Relaxed surfaces of Ge6PdCu47 (P1)

Miller indices refer to the conventional cell with roughly a = 7.7 Å, b = 7.7 Å, c = 12.6 Å, alpha = 90.0°, beta = 90.0°, gamma = 120.0°. A slab's termination, or an adsorbate's site, needn't be the most stable one. Unless it was free, the lattice is the bulk crystal's, which may come from another functional.

A (001) slab (47 Cu, 6 Ge and 1 Pd atoms), relaxed in r2SCAN with the first 18 atoms held:
54
Lattice="7.6361 0 0 -3.8258 6.6534 0 0 0 24.8811" pbc="T T F"
Cu 1.274 0.832 11.432
Cu 3.818 0.83 11.437
Cu 6.363 0.834 11.447
Cu -0.001 3.047 11.448
Cu 2.544 3.044 11.444
Cu -1.281 5.268 11.435
Cu 1.264 5.266 11.443
Cu 5.09 3.05 11.451
Cu 3.814 5.27 11.451
Cu -0.003 0.09 13.496
Cu 2.54 0.088 13.493
Cu 5.085 0.089 13.499
Cu -1.279 2.305 13.508
Cu 1.265 2.3 13.5
Cu 3.812 2.301 13.501
Cu -2.553 4.523 13.505
Cu -0.014 4.523 13.493
Cu 2.536 4.52 13.495
Ge -0.002 0.116 7.189
Ge 3.822 2.329 7.191
Ge -0.008 4.544 7.188
Pd 2.538 4.544 7.202
Cu 2.545 0.108 7.3
Cu 5.06 0.165 7.293
Cu -1.275 2.328 7.3
Cu 1.244 2.266 7.294
Cu -2.484 4.546 7.296
Cu -0.005 1.567 9.399
Cu 2.552 1.58 9.387
Cu 5.085 1.585 9.401
Cu -1.267 3.794 9.402
Cu 1.26 3.785 9.396
Cu 3.827 3.791 9.4
Cu -2.561 6.013 9.388
Cu -0.006 6.003 9.386
Cu 2.537 6.025 9.4
Cu 2.543 1.555 15.549
Cu 1.257 3.774 15.545
Cu 3.809 3.784 15.548
Cu -2.561 5.993 15.548
Cu -0.012 6.002 15.546
Cu 2.54 5.991 15.545
Cu -0.006 1.566 15.552
Cu 5.079 1.556 15.553
Cu -1.275 3.774 15.553
Cu 2.536 3.024 17.65
Cu 1.264 5.242 17.648
Cu 1.269 0.807 17.653
Cu 6.358 0.805 17.653
Cu 5.085 3.025 17.654
Cu -1.283 5.242 17.65
Ge 3.815 0.803 17.755
Ge -0.005 3.02 17.761
Ge 3.81 5.239 17.753
